Relaxed point defects in TaVO5 (Pnma)

Each is one defect in a periodic cell, named by the atoms that it adds and removes. Nearby atoms may have rearranged, and its site needn't be the most stable one. Unless it was free, the lattice is the bulk crystal's, which may come from another functional.

O in place of one V atom (O81Ta16V15, charge -2, atomic moments summing to 0.9 μB), loosely relaxed in r2SCAN:
112
Lattice="0 11.0999 6.9745 0 11.0999 -6.9745 -11.8946 0 6.9745" pbc="T T T"
O -0.966 12.459 -4.739
O -3.479 12.596 -3.551
O -5.823 11.013 -3.428
V -1.87 12.436 -3.236
O -1.509 16.507 -2.479
O -1.584 5.428 -2.409
O -1.578 10.939 -2.423
O -1.408 8.19 -2.297
O -1.355 13.759 -2.258
O -5.053 9.599 -1.172
O -5.041 15.304 -1.212
Ta -0.714 4.119 -1.098
Ta -0.716 9.768 -1.06
O -7.399 11.15 -1.113
Ta -0.666 15.183 -1.059
V -7.82 12.519 -0.179
O -2.431 15.276 -0.176
O -2.439 4.107 -0.125
O -0.06 5.618 -0.081
O -2.453 9.582 -0.143
O -0.073 16.77 -0.111
O -0.143 11.178 -0.022
V -4.126 4.191 0.215
O -9.486 12.443 0.222
V -4.103 15.33 0.223
V -4.118 9.732 0.252
O -4.447 5.672 1.021
O -4.411 11.25 0.969
Ta -11.262 12.464 1.14
O -4.434 16.773 1.061
O -4.564 19.54 1.139
O -4.586 2.886 1.179
O -4.516 13.98 1.17
O -6.881 6.939 1.272
O -4.554 8.466 1.299
O -6.89 12.498 1.252
O -0.925 6.918 2.24
O -10.502 10.973 2.32
O -0.98 12.523 2.304
O -0.941 17.991 2.265
Ta -5.241 6.896 2.403
Ta -5.217 12.49 2.375
Ta -5.258 18.095 2.386
O -10.402 8.204 2.485
O -10.403 13.757 2.478
O -3.524 6.922 3.331
V -10.079 9.652 3.301
O -5.854 10.964 3.327
O -3.544 12.492 3.326
V -10.058 15.218 3.282
O -3.542 18.108 3.317
O -5.907 5.465 3.432
O -5.902 16.598 3.42
O -5.979 13.817 3.509
O -6.041 2.723 3.599
O -5.974 8.219 3.628
O -8.364 15.306 3.648
O -6.009 19.363 3.557
O -8.4 4.265 3.718
V -1.827 6.853 3.708
O -8.377 9.708 3.664
V -1.833 12.433 3.703
V -1.857 17.984 3.727
Ta -6.635 9.703 4.536
O -1.478 10.94 4.497
Ta -6.63 15.281 4.549
Ta -6.659 4.142 4.609
Ta -6.634 20.846 4.608
O -11.007 4.163 4.723
O -1.396 8.17 4.694
O -1.433 13.768 4.72
O -10.945 15.295 4.746
O -10.981 9.705 4.756
O -7.587 11.572 5.299
O -5.01 15.247 5.713
O -7.344 5.747 5.794
O -5.164 9.959 5.818
O -6.784 12.535 5.773
O -7.422 13.736 5.773
Ta -0.697 9.706 5.852
O -7.407 16.58 5.895
O -7.468 19.392 5.903
O -7.505 2.883 5.965
O -7.484 8.552 5.982
O -2.483 9.67 6.72
V -7.792 7.051 6.763
V -7.802 18.001 6.787
O -0.072 11.178 6.895
O -9.537 12.39 7.019
O -11.835 2.854 7.073
O -9.471 6.923 7.136
O -11.845 8.399 7.053
O -11.826 14 7.121
O -11.876 19.531 7.101
V -4.128 9.816 7.207
O -9.481 18.008 7.179
Ta -11.222 6.928 8.047
Ta -10.954 12.458 8.003
O -4.294 11.206 8.14
Ta -11.248 18.02 8.062
O -6.894 6.973 8.23
O -6.924 12.314 8.358
O -10.475 5.43 9.267
O -10.496 10.963 9.33
Ta -5.456 12.484 9.265
O -10.504 16.527 9.258
O -10.361 8.187 9.434
O -10.311 13.752 9.462
V -10.046 9.634 10.266
V -10.065 15.223 10.252
O -8.365 9.734 10.659
O -10.946 9.644 11.742

O in place of one V atom (O81Ta16V15, charge -4, atomic moments summing to 0.8 μB), loosely relaxed in r2SCAN:
112
Lattice="0 11.0999 6.9745 0 11.0999 -6.9745 -11.8946 0 6.9745" pbc="T T T"
O -0.96 12.536 -4.79
O -3.477 12.544 -3.631
V -1.86 7.043 -3.268
O -5.963 11.271 -3.274
V -1.865 12.586 -3.29
O -1.494 14.054 -2.457
O -1.564 8.483 -2.442
O -1.448 5.709 -2.281
O -1.43 11.228 -2.315
O -1.413 16.81 -2.324
O -5.039 9.709 -1.187
O -5.019 15.303 -1.192
Ta -0.716 4.21 -1.13
Ta -0.727 9.831 -1.062
Ta -0.684 15.27 -1.093
O -7.516 10.958 -0.981
V -7.784 12.438 -0.201
O -2.426 15.344 -0.165
O -0.017 2.747 -0.111
O -2.406 4.202 -0.125
O -0.091 8.287 -0.09
O -2.461 9.792 -0.14
O -0.05 13.885 -0.059
O -0.059 19.433 -0.061
O -11.803 11.082 0.038
O -0.018 11.056 0.115
V -4.11 4.121 0.208
O -9.456 12.568 0.208
V -4.131 9.64 0.265
V -4.094 15.201 0.255
O -4.371 8.114 0.973
O -4.39 13.702 1.002
O -4.328 19.337 0.997
Ta -11.228 12.56 1.109
O -6.865 12.483 1.248
O -4.559 5.391 1.273
O -6.868 6.942 1.253
O -4.612 10.887 1.307
O -4.518 16.5 1.26
O -0.893 6.987 2.231
O -0.979 12.602 2.247
O -10.453 8.47 2.33
O -10.508 14.018 2.315
O -0.907 18.099 2.263
Ta -5.246 6.906 2.391
Ta -5.316 17.991 2.431
O -10.416 11.244 2.455
Ta -5.279 12.508 2.468
V -10.03 4.258 3.249
O -5.785 8.546 3.248
O -3.508 6.935 3.305
V -10.066 9.809 3.301
O -3.539 12.442 3.328
O -5.829 14.06 3.325
V -10.047 15.366 3.262
O -3.522 18.054 3.305
O -5.855 2.991 3.403
O -5.859 19.606 3.358
O -8.39 15.271 3.629
O -6.063 16.847 3.579
O -8.37 4.215 3.708
O -6.03 5.75 3.668
V -1.815 7.024 3.678
O -8.377 9.78 3.684
O -6.095 11.301 3.706
V -1.829 12.586 3.657
O -1.512 8.476 4.52
Ta -6.605 9.639 4.543
O -1.545 14.052 4.526
Ta -6.619 4.169 4.616
O -1.338 11.238 4.617
Ta -6.594 20.856 4.556
O -10.995 4.22 4.679
O -10.986 9.748 4.744
O -10.956 15.379 4.722
Ta -6.721 15.078 4.753
O -7.197 7.856 5.32
O -5.062 9.73 5.744
O -7.183 13.709 5.707
O -4.955 15.404 5.72
O -7.329 2.633 5.76
Ta -0.692 9.808 5.839
O -7.325 19.302 5.769
O -7.519 16.541 5.979
O -7.505 5.379 6.065
O -7.662 10.146 6.313
V -7.758 6.964 6.665
O -2.419 9.855 6.758
V -7.786 18.013 6.758
O -9.562 12.483 6.882
O -11.842 5.51 7.022
O -9.483 7.016 7.027
O -11.861 16.661 7.026
O -9.475 18.157 7.138
O -8.05 9.264 7.228
V -4.103 9.701 7.201
Ta -10.921 12.538 7.939
O -4.483 13.742 7.91
Ta -11.16 6.998 8.001
Ta -11.216 18.109 8.046
O -6.797 7.02 8.104
O -4.576 10.98 8.208
O -7.049 12.469 8.442
O -10.442 8.457 9.238
Ta -5.509 12.516 9.217
O -10.381 14.018 9.255
O -10.344 5.706 9.364
O -10.356 11.244 9.426
O -10.351 16.801 9.381
V -10.025 9.787 10.218
O -8.358 9.714 10.649
O -10.946 9.714 11.675

Ta in place of one O atom (O79Ta17V16, charge +3, atomic moments summing to 1.8 μB), loosely relaxed in r2SCAN:
112
Lattice="0 11.0999 6.9745 0 11.0999 -6.9745 -11.8946 0 6.9745" pbc="T T T"
O -0.707 12.258 -4.549
O -3.472 12.542 -3.766
V -1.816 6.87 -3.252
V -1.856 12.399 -3.209
O -1.507 5.382 -2.43
O -1.613 16.499 -2.414
O -1.718 11.001 -2.285
O -1.426 13.765 -2.319
O -1.486 8.181 -2.233
O -5.026 9.765 -1.25
O -7.391 11.185 -1.318
O -5.003 15.305 -1.289
Ta -0.697 4.174 -1.096
Ta -0.743 9.674 -1.044
Ta -0.77 15.217 -1.031
V -7.739 12.534 -0.369
O -2.389 4.159 -0.103
O -2.453 9.655 -0.077
O -2.474 15.113 -0.111
O -0.057 11.113 -0.01
O -0.116 16.667 0
O -0.028 19.393 -0.014
V -4.098 4.235 0.203
V -4.149 9.796 0.222
V -4.168 15.294 0.194
O -9.392 12.266 0.631
O -4.534 5.694 0.953
Ta -11.364 12.35 0.998
O -4.413 16.783 0.961
O -4.484 11.268 1.054
O -4.55 2.933 1.174
O -4.622 8.474 1.167
O -4.76 14 1.157
O -6.975 6.984 1.251
O -4.393 19.6 1.285
O -7.053 12.23 1.397
O -10.257 8.417 2.127
O -0.936 6.79 2.22
Ta -5.346 6.991 2.349
O -0.893 12.527 2.299
Ta -5.21 18.042 2.338
O -0.808 18.091 2.339
Ta -5.267 1.424 2.392
Ta -5.164 12.527 2.444
Ta -8.66 12.065 2.474
O -9.841 13.456 2.944
O -3.574 6.933 3.233
V -10.16 9.727 3.204
O -5.851 16.521 3.306
O -3.475 18.003 3.257
O -5.94 5.502 3.379
O -3.525 12.669 3.365
V -9.992 15.25 3.427
O -6.122 8.316 3.503
O -8.428 10.468 3.533
O -5.816 11.061 3.492
O -6.286 13.745 3.48
O -5.981 2.693 3.603
V -1.907 6.789 3.635
O -5.971 19.281 3.564
O -8.382 4.151 3.681
V -1.807 12.439 3.74
O -8.4 15.609 3.817
O -1.541 10.939 4.461
Ta -6.613 20.783 4.521
Ta -6.649 4.208 4.564
O -1.465 8.176 4.559
O -11.181 9.868 4.594
Ta -6.544 15.309 4.598
O -10.976 4.094 4.728
Ta -6.584 9.758 4.663
O -1.352 13.659 4.818
O -11 15.29 4.781
O -4.923 15.187 5.638
O -7.733 8.508 5.724
Ta -0.736 9.526 5.747
O -7.35 5.734 5.753
O -5.08 9.592 5.786
O -7.319 11.256 5.826
O -7.178 16.78 5.811
O -7.482 14.022 5.907
O -7.474 19.541 5.912
O -7.465 3.006 6.024
V -7.795 7.067 6.689
O -2.426 9.716 6.729
V -7.795 18.084 6.716
O -0.061 11.076 6.85
V -7.782 12.592 6.775
O -11.872 5.581 6.892
O -11.799 8.34 7.022
O -11.874 13.88 7.019
O -9.498 17.899 7.007
O -9.469 12.47 7.137
O -11.768 2.843 7.166
V -4.072 9.785 7.22
O -9.41 6.853 7.251
O -4.421 11.266 7.945
Ta -11.155 17.99 8.05
Ta -11.181 6.901 8.086
O -6.747 7.146 8.054
Ta -11.183 12.449 8.077
O -6.877 12.572 8.234
O -10.528 5.227 9.233
O -10.458 10.965 9.281
O -10.418 16.625 9.329
O -10.37 13.808 9.374
O -10.412 8.138 9.469
V -10.041 9.624 10.236
V -10.056 15.225 10.247
O -5.858 10.994 10.324
O -8.355 9.677 10.579
O -10.954 9.691 11.697

Ta in place of one O atom (O79Ta17V16, charge +5), loosely relaxed in r2SCAN:
112
Lattice="0 11.0999 6.9745 0 11.0999 -6.9745 -11.8946 0 6.9745" pbc="T T T"
O -0.811 12.717 -4.695
O -3.476 12.448 -3.728
V -1.813 12.435 -3.253
V -1.825 6.861 -3.242
O -1.406 10.978 -2.498
O -1.539 5.401 -2.411
O -1.654 16.499 -2.353
O -1.47 8.188 -2.244
O -1.509 13.726 -2.211
O -4.951 9.706 -1.319
O -4.961 15.291 -1.308
Ta -0.65 4.164 -1.068
Ta -0.673 9.649 -1.058
O -7.172 11.141 -1.034
Ta -0.744 15.203 -1.021
O -7.309 13.97 -0.872
O -2.406 4.091 -0.164
O -2.432 9.758 -0.167
V -7.69 12.482 -0.203
O -0.059 5.622 -0.052
O -0.027 11.137 -0.074
O -2.459 15.15 -0.053
O -0.08 16.718 -0.053
V -4.108 4.174 0.136
V -4.111 9.761 0.148
V -4.145 15.346 0.175
O -4.545 5.631 0.934
O -9.139 12.232 0.873
O -4.428 16.834 0.903
O -4.554 11.269 1.017
O -4.504 2.88 1.136
O -4.516 8.418 1.071
Ta -11.288 12.409 1.066
O -4.544 19.569 1.123
O -4.791 14.075 1.21
O -6.935 6.999 1.255
Ta -5.25 6.947 2.324
O -0.932 12.441 2.294
Ta -5.05 12.54 2.307
Ta -5.218 18.037 2.328
Ta -5.239 1.419 2.379
O -0.854 6.829 2.369
O -10.181 8.179 2.437
O -10.854 10.857 2.362
O -0.791 18.03 2.354
Ta -8.097 12.265 2.676
O -9.64 13.462 2.959
O -6.781 13.635 3.094
O -3.537 6.961 3.237
O -6.281 11.268 3.192
O -5.851 16.458 3.25
O -3.496 18.036 3.214
V -10.154 9.638 3.267
O -5.958 5.565 3.43
O -6.002 8.429 3.362
O -8.485 10.41 3.395
O -3.603 12.588 3.434
V -9.998 15.209 3.396
O -5.96 2.731 3.549
O -6.006 19.291 3.535
O -8.375 4.077 3.748
V -1.877 6.825 3.747
V -1.804 12.409 3.762
O -8.47 15.737 3.857
O -1.541 10.944 4.528
Ta -6.613 20.786 4.506
Ta -6.633 4.2 4.555
Ta -6.623 9.719 4.582
Ta -6.65 15.405 4.623
O -11 4.199 4.688
O -1.458 8.166 4.74
O -11.074 15.213 4.716
O -10.927 9.527 4.783
O -1.333 13.668 4.772
O -7.617 8.455 5.624
O -5.051 9.792 5.602
O -4.983 15.1 5.581
O -7.407 11.238 5.714
O -7.379 5.637 5.819
O -7.486 13.957 5.757
O -7.135 16.784 5.808
Ta -0.701 9.577 5.876
O -7.43 19.556 5.94
V -7.815 7.023 6.679
V -7.786 12.564 6.72
O -2.431 9.723 6.802
O -0.033 11.228 6.827
V -7.772 18.124 6.753
O -11.562 2.886 7.07
O -11.87 8.355 7.133
V -4.117 9.79 7.139
O -11.862 13.918 7.094
O -9.457 17.985 7.054
O -11.822 19.518 7.13
O -9.448 6.89 7.184
O -9.453 12.487 7.171
O -4.449 11.215 7.959
Ta -11.189 6.889 8.131
O -6.829 7.094 8.068
Ta -11.183 12.429 8.093
O -6.821 12.554 8.137
Ta -11.16 17.963 8.081
O -10.531 5.156 9.164
O -10.367 16.503 9.221
O -10.494 10.906 9.266
O -10.305 8.107 9.492
O -10.392 13.711 9.465
V -10.047 15.176 10.241
V -10.055 9.608 10.265
O -5.919 11.04 10.353
O -8.381 9.781 10.708
O -11.001 9.661 11.705

Ta in place of one O atom (O79Ta17V16, charge +7), loosely relaxed in r2SCAN:
112
Lattice="0 11.0999 6.9745 0 11.0999 -6.9745 -11.8946 0 6.9745" pbc="T T T"
O -0.846 12.515 -4.586
O -3.625 12.466 -3.781
V -1.827 6.868 -3.225
V -2.019 12.42 -3.216
O -1.674 11 -2.381
O -1.541 5.439 -2.338
O -1.7 13.769 -2.263
O -1.619 16.587 -2.312
O -1.552 8.229 -2.233
O -4.967 9.687 -1.368
O -4.875 15.309 -1.391
O -7.297 11.096 -1.104
Ta -0.782 15.175 -1.114
Ta -0.653 4.166 -1.05
Ta -0.838 9.694 -1.014
O -6.808 13.709 -1.021
O -2.411 3.938 -0.165
V -6.651 12.277 -0.169
O -2.537 9.903 -0.053
O -2.475 15.131 -0.061
O -0.022 16.602 -0.066
V -4.102 4.071 0.046
O -0.129 5.59 0.03
O -0.025 8.357 0.074
V -4.256 9.866 0.135
O -11.74 11.103 0.12
O -0.098 13.86 0.06
V -4.153 15.302 0.141
O -5.107 11.477 0.738
O -4.465 5.595 0.82
O -4.434 16.786 0.879
O -4.606 2.802 1.011
O -4.555 19.507 1.045
O -4.613 8.547 1.091
O -6.859 7.012 1.221
O -4.883 14.033 1.212
Ta -11.314 12.486 1.258
O -7.47 12.422 1.378
Ta -5.13 6.779 2.188
O -1.069 12.378 2.287
Ta -5.177 18.027 2.27
O -0.79 6.879 2.394
O -10.258 8.227 2.408
O -9.999 11.154 2.358
O -0.784 17.991 2.375
Ta -5.27 12.682 2.497
O -9.746 13.481 2.554
O -3.456 6.955 3.128
Ta -8.273 12.02 3.172
O -5.861 16.473 3.232
O -3.486 18.006 3.196
O -6.05 2.722 3.327
V -10.067 4.074 3.342
O -5.886 5.48 3.334
V -10.092 9.593 3.299
O -6.362 11.157 3.328
V -10.02 15.165 3.282
O -5.838 8.238 3.406
O -3.708 12.504 3.425
O -6.611 13.663 3.51
O -6.007 19.266 3.485
O -8.395 9.967 3.747
O -8.381 3.993 3.796
V -1.825 6.908 3.757
V -1.886 12.423 3.802
O -8.493 15.53 3.896
Ta -6.69 20.712 4.435
Ta -6.589 4.139 4.489
Ta -6.498 9.455 4.508
O -11.155 9.708 4.588
O -11.16 15.043 4.566
Ta -6.628 15.474 4.604
O -1.448 8.274 4.72
O -1.501 11.064 4.688
O -1.384 13.76 4.67
O -10.966 4.232 4.801
O -8.321 12.203 5.022
O -4.938 15.074 5.488
O -5.051 9.91 5.62
O -7.466 8.379 5.746
O -7.114 16.964 5.693
O -7.357 5.522 5.8
Ta -0.613 9.615 5.953
O -7.493 19.637 5.953
O -7.52 14.426 6.239
V -7.797 6.902 6.692
V -7.991 12.899 6.696
O -2.384 9.706 6.828
V -7.769 18.17 6.755
O -11.892 11.125 6.887
O -11.639 2.835 7.138
O -9.464 6.867 7.121
V -4.07 9.761 7.118
O -9.439 17.955 7.121
O -11.824 19.416 7.106
O -9.523 12.809 7.383
O -6.833 12.268 7.816
O -4.381 11.147 7.995
Ta -11.194 6.934 8.086
O -6.864 6.951 8.102
Ta -11.179 17.856 8.062
Ta -11.344 12.465 8.155
O -10.462 5.243 9.162
Ta -5.379 12.434 9.213
O -10.527 10.966 9.261
O -10.345 16.529 9.318
O -10.342 8.175 9.422
O -10.603 13.764 9.555
V -10.096 9.649 10.231
O -6.004 11.034 10.335
O -8.4 9.734 10.596
O -10.983 9.696 11.713

Ta in place of one O atom (O79Ta17V16, charge +4, atomic moments summing to 0.9 μB), loosely relaxed in r2SCAN:
112
Lattice="0 11.0999 6.9745 0 11.0999 -6.9745 -11.8946 0 6.9745" pbc="T T T"
O -0.444 12.331 -4.448
O -3.381 12.474 -3.907
V -1.789 12.392 -3.244
O -1.508 5.386 -2.461
O -1.654 16.561 -2.352
O -1.494 8.172 -2.283
O -1.644 10.999 -2.316
O -1.529 13.761 -2.309
O -7.572 11.161 -1.389
O -5.106 9.878 -1.216
O -5.098 15.177 -1.202
Ta -0.703 4.209 -1.117
Ta -0.717 9.635 -1.048
Ta -0.77 15.221 -1.043
V -7.857 12.487 -0.397
O -2.425 4.126 -0.159
O -2.522 9.555 -0.172
O -0.041 5.59 -0.056
O -2.509 15.153 -0.121
O -11.819 11.096 -0.026
O -0.125 11.082 0.023
O -0.03 13.855 0.047
O -0.085 16.636 -0.019
V -4.133 4.213 0.145
V -4.156 9.754 0.197
V -4.178 15.336 0.219
O -4.581 5.662 0.935
O -4.443 16.865 0.865
O -9.247 12.145 0.958
Ta -11.212 12.442 1.024
O -4.56 2.921 1.127
O -4.651 8.428 1.09
O -4.297 11.252 1.176
O -6.848 12.317 1.179
O -4.505 19.607 1.174
O -7 6.982 1.277
O -4.694 14.135 1.386
O -10.173 8.266 2.167
O -0.919 6.778 2.303
Ta -5.015 12.508 2.345
O -0.983 12.484 2.288
Ta -5.24 18.046 2.328
O -0.798 18.074 2.316
Ta -5.232 1.41 2.375
Ta -5.334 6.952 2.36
Ta -8.046 12.325 2.701
O -9.576 13.512 2.985
O -3.579 6.985 3.229
O -5.857 16.47 3.248
O -3.49 18.009 3.183
V -10.062 9.51 3.345
O -6.758 13.708 3.347
O -6.087 8.424 3.407
O -8.494 10.592 3.422
O -6.161 11.3 3.392
V -9.975 15.244 3.426
O -5.953 5.539 3.451
O -3.582 12.609 3.54
O -5.925 2.701 3.588
O -8.362 4.101 3.602
O -5.966 19.277 3.575
V -1.909 6.852 3.698
V -1.826 17.969 3.675
V -1.805 12.433 3.779
O -8.472 15.81 3.914
O -1.461 10.979 4.543
Ta -6.656 20.795 4.494
Ta -6.686 4.157 4.561
O -1.445 8.245 4.612
Ta -6.62 9.766 4.632
Ta -6.624 15.356 4.602
O -11.103 9.718 4.745
O -11.083 15.223 4.719
O -10.934 4.159 4.763
O -1.292 13.69 4.775
O -5.049 9.717 5.629
O -4.972 15.109 5.569
O -7.689 8.517 5.671
O -7.395 5.706 5.758
Ta -0.677 9.57 5.836
O -7.39 11.271 5.804
O -7.083 16.791 5.82
O -7.625 2.947 5.94
O -7.522 14.019 5.898
O -7.472 19.541 5.91
V -7.824 7.057 6.671
V -7.778 18.089 6.727
O -2.405 9.739 6.781
V -7.813 12.594 6.79
O -9.471 17.85 6.965
O -11.883 19.394 7.005
O -11.682 2.854 7.11
O -11.871 8.307 7.087
V -4.088 9.793 7.145
O -9.448 6.885 7.207
O -9.498 12.469 7.195
O -4.462 11.247 7.894
Ta -11.198 6.882 8.126
O -6.82 7.118 8.056
Ta -11.238 12.433 8.087
Ta -11.119 17.962 8.056
O -6.853 12.562 8.218
O -10.524 5.157 9.173
O -10.516 10.937 9.302
O -10.424 16.56 9.305
O -10.468 13.759 9.444
O -10.426 8.114 9.5
V -10.058 9.611 10.251
O -5.848 11.009 10.338
V -10.068 15.187 10.257
O -8.346 9.649 10.504
O -10.906 9.682 11.748

Ta in place of one O atom (O79Ta17V16, charge +2, atomic moments summing to 0.9 μB), loosely relaxed in r2SCAN:
112
Lattice="0 11.0999 6.9745 0 11.0999 -6.9745 -11.8946 0 6.9745" pbc="T T T"
O -0.693 12.269 -4.535
O -3.466 12.54 -3.775
V -1.854 12.381 -3.192
O -1.66 16.495 -2.4
O -1.723 10.972 -2.291
O -1.446 13.734 -2.274
O -1.489 8.143 -2.195
O -5.023 9.754 -1.266
O -7.37 11.229 -1.343
O -4.997 15.314 -1.301
Ta -0.728 4.182 -1.106
Ta -0.727 9.634 -1.015
Ta -0.762 15.229 -1.025
V -7.734 12.544 -0.353
O -2.416 4.156 -0.131
O -0.031 5.628 -0.134
O -2.456 9.633 -0.067
O -2.493 15.083 -0.092
O -0.083 11.131 -0.024
O -0.168 16.702 0.01
V -4.137 4.245 0.18
V -4.149 9.803 0.214
V -4.175 15.301 0.195
O -9.402 12.255 0.653
O -4.547 5.726 0.923
O -4.405 16.811 0.936
O -4.481 11.297 1.004
Ta -11.366 12.379 0.998
O -4.583 2.963 1.194
O -4.656 8.513 1.187
O -4.812 14.025 1.159
O -6.995 7.003 1.256
O -4.399 19.643 1.32
O -7.06 12.214 1.408
O -10.19 8.375 2.148
O -0.929 6.777 2.247
Ta -5.351 6.981 2.336
O -0.857 12.512 2.321
Ta -5.211 18.041 2.334
Ta -5.264 1.436 2.391
Ta -5.169 12.527 2.436
O -0.777 18.128 2.359
Ta -8.656 12.027 2.506
O -9.788 13.413 3.028
O -3.578 6.95 3.222
V -10.119 9.678 3.241
O -3.464 18.024 3.236
O -5.936 5.473 3.346
O -3.504 12.67 3.318
O -5.824 16.505 3.279
V -10.052 15.24 3.415
O -6.133 8.279 3.531
O -5.771 11.013 3.458
O -6.254 13.696 3.522
O -5.995 2.666 3.637
V -1.915 6.791 3.649
O -8.4 10.429 3.587
O -5.987 19.259 3.577
O -8.388 4.155 3.701
V -1.803 12.427 3.739
V -1.812 17.967 3.716
O -8.363 15.564 3.771
O -1.569 10.92 4.461
Ta -6.628 15.319 4.543
O -1.529 16.449 4.493
Ta -6.607 20.787 4.511
Ta -6.645 4.209 4.567
O -1.453 8.167 4.595
O -11.186 9.835 4.591
O -10.995 4.091 4.71
Ta -6.567 9.753 4.655
O -1.354 13.636 4.834
O -11.055 15.289 4.807
O -4.967 15.188 5.65
O -7.319 5.773 5.721
O -7.743 8.547 5.745
Ta -0.731 9.541 5.757
O -5.069 9.562 5.793
O -7.241 11.299 5.817
O -7.149 16.83 5.801
O -7.496 14.05 5.939
O -7.491 19.582 5.921
O -7.465 3.026 6.052
V -7.788 7.087 6.679
V -7.797 18.105 6.707
O -2.416 9.72 6.754
O -0.068 11.122 6.834
V -7.77 12.603 6.775
O -9.508 17.877 6.976
O -11.887 19.434 6.987
O -11.782 8.35 7.053
O -9.467 12.438 7.104
O -11.868 13.907 7.059
O -11.765 2.878 7.175
O -9.406 6.855 7.213
V -4.07 9.799 7.225
O -4.432 11.296 7.914
Ta -11.14 17.997 8.045
Ta -11.155 6.838 8.113
O -6.747 7.161 8.051
Ta -11.174 12.446 8.058
O -6.891 12.588 8.256
O -10.503 5.246 9.14
O -10.445 10.943 9.249
O -10.423 16.584 9.292
O -10.332 13.77 9.384
O -10.404 8.135 9.468
V -10.039 9.622 10.229
V -10.059 15.204 10.242
O -5.839 10.976 10.301
O -8.349 9.685 10.571
O -10.958 9.712 11.69

Ta in place of one O atom (O79Ta17V16, charge +6, atomic moments summing to 0.9 μB), loosely relaxed in r2SCAN:
112
Lattice="0 11.0999 6.9745 0 11.0999 -6.9745 -11.8946 0 6.9745" pbc="T T T"
O -0.826 12.478 -4.541
O -3.636 12.482 -3.799
V -1.825 6.841 -3.205
V -2.04 12.425 -3.195
O -1.53 5.417 -2.309
O -1.745 11.012 -2.338
O -1.637 16.588 -2.306
O -1.569 8.202 -2.212
O -1.724 13.778 -2.249
O -4.959 9.694 -1.376
O -4.865 15.293 -1.412
O -7.259 11.125 -1.1
Ta -0.781 15.19 -1.097
Ta -0.626 4.136 -1.011
Ta -0.798 9.692 -1.036
O -6.845 13.741 -1.021
V -6.629 12.317 -0.165
O -2.399 3.923 -0.139
O -0.035 16.601 -0.052
O -2.542 9.895 -0.049
O -0.013 11.123 -0.05
O -2.482 15.134 -0.044
V -4.089 4.086 0.054
O -0.126 5.579 0.053
O -0.017 8.351 0.088
V -4.247 9.868 0.134
O -11.777 11.084 0.127
O -0.101 13.86 0.07
V -4.162 15.302 0.129
O -5.078 11.478 0.74
O -4.446 5.617 0.821
O -4.455 16.793 0.853
O -4.625 2.828 1.013
O -4.625 8.551 1.092
O -4.564 19.529 1.06
O -6.872 6.991 1.209
O -4.898 14.024 1.172
Ta -11.295 12.44 1.294
O -7.443 12.449 1.399
Ta -5.141 6.798 2.181
O -10.227 8.163 2.313
O -9.927 11.166 2.264
O -1.045 12.388 2.297
Ta -5.168 18.029 2.264
O -0.797 6.872 2.397
O -0.777 17.973 2.399
Ta -5.259 12.681 2.503
O -9.766 13.5 2.576
O -3.475 6.97 3.136
Ta -8.285 11.982 3.143
O -5.86 16.477 3.211
O -3.486 17.981 3.189
O -6.072 2.707 3.326
O -5.877 5.467 3.311
V -10.16 9.534 3.274
O -6.317 11.175 3.329
V -10.018 15.163 3.307
V -10.07 4.065 3.352
O -5.899 8.225 3.402
O -3.678 12.534 3.413
O -6.536 13.697 3.525
O -6.006 19.258 3.493
O -8.373 10.023 3.675
O -8.378 4.002 3.797
V -1.839 6.905 3.755
V -1.866 12.43 3.803
O -8.485 15.527 3.922
Ta -6.676 20.709 4.444
Ta -6.588 4.144 4.477
Ta -6.561 9.467 4.483
O -11.216 9.77 4.623
O -11.169 15.048 4.588
Ta -6.608 15.473 4.593
O -1.459 8.275 4.702
O -1.509 11.056 4.674
O -1.362 13.753 4.692
O -10.958 4.232 4.82
O -8.289 12.212 5.02
O -4.913 15.108 5.491
O -5.111 9.903 5.627
O -7.521 8.396 5.742
O -7.083 16.981 5.675
O -7.335 5.544 5.781
Ta -0.628 9.613 5.954
O -7.498 19.644 5.955
O -7.491 14.439 6.252
V -7.803 6.911 6.686
V -7.981 12.907 6.672
V -7.774 18.162 6.738
O -2.418 9.694 6.79
O -9.467 6.844 7.128
V -4.1 9.769 7.099
O -9.443 17.9 7.063
O -11.855 19.389 7.081
O -11.608 2.808 7.164
O -9.51 12.828 7.39
O -6.821 12.257 7.791
O -4.368 11.168 7.973
Ta -11.192 6.934 8.099
O -6.865 6.974 8.091
Ta -11.324 12.467 8.145
Ta -11.158 17.874 8.08
O -10.46 5.245 9.19
Ta -5.389 12.43 9.199
O -10.509 10.964 9.27
O -10.353 16.495 9.305
O -10.336 8.172 9.433
O -10.595 13.747 9.585
V -10.092 9.649 10.242
O -6.004 11.021 10.313
O -8.398 9.737 10.623
O -10.994 9.698 11.715
